Relaxed structures from a DFT study of CH3CHNCH3 adsorbed on Al/Ir-terminated IrAl(110)

They can include metastable forms and reference structures, such as a clean host or a free molecule. Learned potentials proposed many of the starting structures, and made any amorphous part.

A slab (Al32C3H7Ir32N), relaxed in rev-vdW-DF2 with the first 32 atoms held:
75
Lattice="10.4141 0 0 -3.4714 9.8185 0 0 0 22.5" pbc="T T F"
Ir 0.868 1.227 6
Al 3.471 1.227 6
Ir 6.075 1.227 6
Al 8.678 1.227 6
Al 0 3.682 6
Ir 2.603 3.682 6
Al 5.207 3.682 6
Ir 7.81 3.682 6
Ir -0.868 6.136 6
Al 1.736 6.136 6
Ir 4.339 6.136 6
Al 6.943 6.136 6
Al -1.736 8.591 6
Ir 0.868 8.591 6
Al 3.471 8.591 6
Ir 6.075 8.591 6
Al 0 0 8.126
Ir 2.603 0 8.126
Al 5.207 0 8.126
Ir 7.81 0 8.126
Ir -0.868 2.455 8.126
Al 1.736 2.455 8.126
Ir 4.339 2.455 8.126
Al 6.943 2.455 8.126
Al -1.736 4.909 8.126
Ir 0.868 4.909 8.126
Al 3.471 4.909 8.126
Ir 6.075 4.909 8.126
Ir -2.603 7.364 8.126
Al 0 7.364 8.126
Ir 2.603 7.364 8.126
Al 5.207 7.364 8.126
Ir 0.865 1.228 10.2
Ir 6.08 1.205 10.229
Ir 2.596 3.68 10.195
Al 5.208 3.688 10.24
Ir 7.818 3.68 10.191
Ir -0.865 6.134 10.195
Ir 4.311 6.141 10.194
Al -1.732 8.593 10.25
Ir 0.895 8.584 10.221
Ir 6.062 8.617 10.213
Al 3.47 1.229 10.288
Al 8.677 1.222 10.315
Al 0 3.676 10.258
Al 1.728 6.12 10.287
Al 6.94 6.143 10.277
Al 3.474 8.583 10.295
Ir -0.84 2.486 12.289
Ir 4.37 2.514 12.261
Ir 0.847 4.87 12.28
Ir 6.073 4.883 12.263
Ir -2.553 7.379 12.271
Ir -0.883 9.783 12.271
Al 6.99 2.466 12.419
Ir 2.697 7.342 12.375
Ir 4.35 9.69 12.364
Al 10.396 0.01 12.534
Al 1.773 2.43 12.514
Al 3.46 4.916 12.53
Al 8.665 4.928 12.529
Al 0.057 7.345 12.461
Al 5.305 7.303 12.46
Al 5.117 0.106 12.619
N 2.931 9.628 14.045
C 2.744 8.185 14.353
H 3.67 7.807 14.828
H 6.79 1.7 14.921
H 0.641 8.365 14.96
C 6.732 0.639 15.213
C 1.586 7.909 15.307
H 1.432 6.824 15.395
H 7.706 0.342 15.636
H 5.952 0.549 15.986
H 1.788 8.303 16.319

A slab (Al32C3H7Ir32N), relaxed in rev-vdW-DF2 with the first 32 atoms held:
75
Lattice="10.4141 0 0 -3.4714 9.8185 0 0 0 22.5" pbc="T T F"
Ir 0.868 1.227 6
Al 3.471 1.227 6
Ir 6.075 1.227 6
Al 8.678 1.227 6
Al 0 3.682 6
Ir 2.603 3.682 6
Al 5.207 3.682 6
Ir 7.81 3.682 6
Ir -0.868 6.136 6
Al 1.736 6.136 6
Ir 4.339 6.136 6
Al 6.943 6.136 6
Al -1.736 8.591 6
Ir 0.868 8.591 6
Al 3.471 8.591 6
Ir 6.075 8.591 6
Al 0 0 8.126
Ir 2.603 0 8.126
Al 5.207 0 8.126
Ir 7.81 0 8.126
Ir -0.868 2.455 8.126
Al 1.736 2.455 8.126
Ir 4.339 2.455 8.126
Al 6.943 2.455 8.126
Al -1.736 4.909 8.126
Ir 0.868 4.909 8.126
Al 3.471 4.909 8.126
Ir 6.075 4.909 8.126
Ir -2.603 7.364 8.126
Al 0 7.364 8.126
Ir 2.603 7.364 8.126
Al 5.207 7.364 8.126
Ir 0.89 1.23 10.23
Ir 6.062 1.25 10.192
Al 8.672 1.225 10.238
Ir 2.617 3.658 10.221
Ir 7.808 3.691 10.194
Ir -0.871 6.141 10.201
Al 1.735 6.132 10.249
Ir 4.343 6.133 10.196
Ir 0.841 8.594 10.215
Ir 6.08 8.586 10.19
Al 3.48 1.225 10.297
Al -0.004 3.688 10.287
Al 5.218 3.695 10.286
Al 6.948 6.14 10.258
Al -1.728 8.597 10.318
Al 3.466 8.59 10.278
Ir 7.838 0.011 12.262
Ir 9.498 2.408 12.257
Ir 0.898 4.94 12.273
Ir 6.103 4.942 12.279
Ir 2.602 7.311 12.271
Ir 7.791 7.328 12.29
Ir 2.734 0.031 12.371
Ir 4.407 2.371 12.368
Al 6.952 9.771 12.421
Al 6.939 2.465 12.524
Al -1.699 4.884 12.514
Al 3.504 4.859 12.474
Al -0.015 7.38 12.538
Al 5.185 7.37 12.522
Al 1.828 9.747 12.468
Al 1.604 2.514 12.582
N 2.311 1.429 14.022
C 3.575 2.141 14.34
H 3.298 3.119 14.784
H 0.542 0.669 14.898
H 4.721 0.402 15.031
C 1.568 0.942 15.194
C 4.48 1.433 15.342
H 5.424 1.983 15.453
H 2.047 0.058 15.643
H 1.497 1.745 15.95
H 4.005 1.379 16.338

A slab (Al32C3H7Ir32N), relaxed in rev-vdW-DF2 with the first 32 atoms held:
75
Lattice="10.4141 0 0 -3.4714 9.8185 0 0 0 22.5" pbc="T T F"
Ir 0.868 1.227 6
Al 3.471 1.227 6
Ir 6.075 1.227 6
Al 8.678 1.227 6
Al 0 3.682 6
Ir 2.603 3.682 6
Al 5.207 3.682 6
Ir 7.81 3.682 6
Ir -0.868 6.136 6
Al 1.736 6.136 6
Ir 4.339 6.136 6
Al 6.943 6.136 6
Al -1.736 8.591 6
Ir 0.868 8.591 6
Al 3.471 8.591 6
Ir 6.075 8.591 6
Al 0 0 8.126
Ir 2.603 0 8.126
Al 5.207 0 8.126
Ir 7.81 0 8.126
Ir -0.868 2.455 8.126
Al 1.736 2.455 8.126
Ir 4.339 2.455 8.126
Al 6.943 2.455 8.126
Al -1.736 4.909 8.126
Ir 0.868 4.909 8.126
Al 3.471 4.909 8.126
Ir 6.075 4.909 8.126
Ir -2.603 7.364 8.126
Al 0 7.364 8.126
Ir 2.603 7.364 8.126
Al 5.207 7.364 8.126
Ir 0.882 1.24 10.183
Ir 6.12 1.192 10.221
Al 5.203 3.648 10.249
Ir 2.607 3.681 10.199
Ir 7.818 3.677 10.19
Ir 4.335 6.129 10.201
Ir -0.904 6.169 10.224
Ir 0.869 8.592 10.204
Ir 6.074 8.58 10.22
Al 3.492 1.227 10.26
Al 8.691 1.228 10.278
Al 0.006 3.706 10.259
Al 1.722 6.133 10.255
Al 6.932 6.133 10.284
Al -1.733 8.596 10.297
Al 3.48 8.584 10.322
Ir 6.066 4.814 12.237
Ir 2.635 0.044 12.281
Ir 4.352 2.426 12.277
Ir -0.833 2.507 12.256
Ir 0.867 4.927 12.275
Ir 2.547 7.311 12.284
Ir 7.775 7.343 12.326
Ir 7.911 0.021 12.356
Al 0.079 0.082 12.371
Al 6.962 2.418 12.517
Al 1.762 2.496 12.549
Al -1.733 4.913 12.497
Al 3.454 4.852 12.543
Al 5.072 7.205 12.522
Al -0.054 7.373 12.534
Al 1.785 9.8 12.506
N 6.206 7.808 13.926
C 5.656 9.193 14.124
H 9.985 0.049 14.41
H 6.927 6.111 14.924
C 6.611 7.132 15.168
H 3.86 8.601 15.211
H 7.75 0.506 15.345
C 4.696 9.309 15.312
H 7.454 7.662 15.644
H 5.774 7.075 15.882
H 5.212 9.128 16.271
